Relaxed surfaces of SSbTe2As (P3m1)

Miller indices refer to the conventional cell with roughly a = 4.0 Å, c = 10.0 Å. A slab's termination, or an adsorbate's site, needn't be the most stable one. Unless it was free, the lattice is the bulk crystal's, which may come from another functional.

A (0001) slab (2 As, 2 S, 2 Sb and 4 Te atoms), relaxed in r2SCAN+rVV10 with the first 4 atoms held:
10
Lattice="4.0234 0 0 -2.0117 3.4844 0 0 0 30.8545" pbc="T T F"
Sb 0 2.323 11.948
Te 2.012 1.161 13.757
Te 0 2.323 17.098
As 2.012 1.161 18.668
Te 0 2.323 7.155
As 2.012 1.161 8.719
S 0 0 10.268
S 0 0 20.215
Sb 0 2.323 21.895
Te 2.012 1.161 23.697

A (11-20) slab (6 As, 6 S, 6 Sb and 12 Te atoms), relaxed in r2SCAN+rVV10 with the first 10 atoms held:
30
Lattice="6.9688 0 0 0 9.958 0 0 0 24.3386" pbc="T T F"
S 3.484 0.014 11.163
Sb 5.807 1.701 11.163
Te 1.161 3.509 11.163
Te 5.807 6.851 11.163
As 1.161 8.421 11.163
S 0 0.014 13.175
Sb 2.323 1.701 13.175
Te 4.646 3.509 13.175
Te 2.323 6.851 13.175
As 4.646 8.421 13.175
Te 1.347 3.235 6.825
Sb 5.967 1.694 6.882
Te 5.423 6.76 7.016
As 0.602 8.245 7.125
S 3.377 9.89 7.206
S 6.78 9.905 8.519
As 4.221 8.434 8.744
Sb 2.405 1.611 8.94
Te 4.733 3.339 8.891
Te 1.978 6.854 8.99
Te 5.462 6.854 15.348
Sb 5.889 1.611 15.398
Te 1.249 3.339 15.447
As 0.736 8.434 15.595
S 3.296 9.905 15.82
S 6.861 9.89 17.133
As 4.086 8.245 17.214
Te 1.938 6.76 17.322
Sb 2.483 1.694 17.456
Te 4.831 3.235 17.514

A (01-13) slab (6 As, 6 S, 6 Sb and 12 Te atoms), relaxed in r2SCAN+rVV10 with the first 10 atoms held:
30
Lattice="4.0234 0 0 -2.0117 14.4371 0 0 0 27.883" pbc="T T F"
Te 0 9.148 11.947
Sb 2.012 7.06 12.455
S 0 5.055 12.875
As 2.012 3.144 13.197
Te 0 1.22 13.533
Te 2.012 11.671 14.35
Sb 0 9.583 14.858
S 2.012 7.578 15.279
As 0 5.667 15.601
Te 2.012 3.743 15.936
Te 0 4.097 7.093
Sb 2.012 1.929 7.568
S 0 0.02 8.17
As 0 12.224 8.548
Te 2.012 10.456 8.706
Te 2.012 6.633 9.525
Sb 0 4.555 9.929
S 2.012 2.395 9.984
As 0 0.442 10.455
Te 0 13.047 11.092
Te 0 14.23 17.039
Sb 2.012 12.146 17.509
S 0 10.028 18.021
As 2.012 7.981 18.124
Te 0 6.094 18.356
Te 0 2.349 19.63
Sb 2.012 0.372 19.848
S 2.012 12.35 20.051
As 0 10.48 20.248
Te 2.012 8.49 20.754

A (01-12) slab (6 As, 6 S, 6 Sb and 12 Te atoms), relaxed in r2SCAN+rVV10 with the first 10 atoms held:
30
Lattice="4.0234 0 0 0 12.1542 0 0 0 28.6675" pbc="T T F"
Te 2.012 10.274 12.85
As 0 0.072 12.901
Sb 0 4.057 12.948
Te 2.012 6.205 12.862
S 2.012 2.009 12.963
Te 0 0.118 15.704
Te 0 8.203 15.717
As 2.012 2.07 15.756
S 0 4.007 15.818
Sb 2.012 6.055 15.802
Te 2.012 2.15 7.101
Te 2.012 6.064 7.138
Sb 0 12.079 7.135
As 0 7.832 7.293
S 2.012 10.12 7.36
S 0 12.069 9.599
As 2.012 10.117 9.69
Te 0 8.174 9.939
Sb 2.012 2.097 9.975
Te 0 4.202 9.98
Te 2.012 1.921 18.568
As 0 3.808 18.716
Te 2.012 10.155 18.829
Sb 0 8.011 18.879
S 2.012 5.886 18.988
As 2.012 5.917 21.265
Te 0 3.861 21.383
S 0 7.75 21.424
Sb 2.012 10.199 21.692
Te 0 0.026 21.84
